Relaxed structures: Rb2MgZnH6

In Rb2MgZnH6, every Rb atom was replaced by Li, K, Ag or Tl. Each began in the structure of Rb2MgZnH6, and the atoms and the lattice relaxed within its symmetry.

K2MgZnH6 (Fm-3m), held on the lattice of Rb2MgZnH6, relaxed in PBEsol (GPAW):
{"group": "Fm-3m", "cell": {"a": 7.954}, "sites": [["H", "24e", 0, 0, 0.2602], ["K", "8c", 0.25, 0.25, 0.25], ["Mg", "4a", 0, 0, 0], ["Zn", "4b", 0, 0, 0.5]]}
